Computed properties of HgInGa4S8 (P-42m)

HgInGa4S8 was built from CuInGa4Se8 (P-42m; itself a constructed crystal) by replacing Cu by Hg, then replacing Se by S.

How was it computed?
Structure relaxed by r2SCAN in the program VASP. Relaxed separately: PBEsol (VASP), the machine-learned potential PET-MAD-S 1.6 and BEEF-vdW (VASP).

Computing times, on virtual CPUs of a shared Intel Xeon server
Method | k-points | One run
r2SCAN (VASP) | 6×6×3 | not given
r2SCAN (GPAW) | 6×6×3 | 9.7 min on 8 CPUs
PBEsol (VASP) | 6×6×3 | not given
BEEF-vdW (VASP) | 6×6×3 | not given
LAK (VASP) | 6×6×3 | not given
HSE06 (VASP) | 6×6×4 | not given
PET-MAD-S 1.6 | n/a | under 1 s on 1 CPU
One run is the wall time to compute the 14-atom cell from scratch, at fixed geometry with those k-points, plus any analysis of its bands, orbitals and charges, which differs between methods. HSE06 (VASP) takes its exact exchange from every second k-point along each axis.

The formation energy's elemental references include the S8 molecule. BEEF-vdW is a GGA with nonlocal correlation for dispersion forces, fitted with surface chemistry in mind. The density of states is a broadened average over interpolated bands, and can be 20% or more from the value at the Fermi level itself.

What does the calculation predict?
Method | Formation energy (eV/atom) | Volume per atom (Å³) | Bulk modulus (GPa) | Density of states within 0.4 eV of E_F (states/eV per atom)
r2SCAN | −0.649 | 23.45 | n/a | 0.18
PBEsol | −0.543 | 22.73 | n/a | 0.18
PET-MAD-S 1.6 | −0.719 | 22.85 | 44 | n/a
BEEF-vdW | −0.578 | 24.61 | n/a | 0.18

It has no band gap in r2SCAN, and the states at the Fermi level are mainly S p and In s. It has none in HSE06 either.

What is known of its stability?
At 0 K, PET-MAD-S 1.6 finds no imaginary vibration in a supercell of 56 atoms.

Where are the atoms?
The crystal is tetragonal (P-42m). Its primitive cell in POSCAR format:
HgInGa4S8
1.0
-5.2263 0 0
0 -5.2263 0
0 0 12.0205
Hg Ga S In
1 4 8 1
Direct
0 0 0
0 0.5 0.2406
0.5 0 0.7594
0 0.5 0.7594
0.5 0 0.2406
0.2258 0.2258 0.3544
0.2258 0.7742 0.6456
0.7742 0.7742 0.3544
0.7742 0.2258 0.6456
0.2765 0.2765 0.8723
0.2765 0.7235 0.1277
0.7235 0.7235 0.8723
0.7235 0.2765 0.1277
0.5 0.5 0.5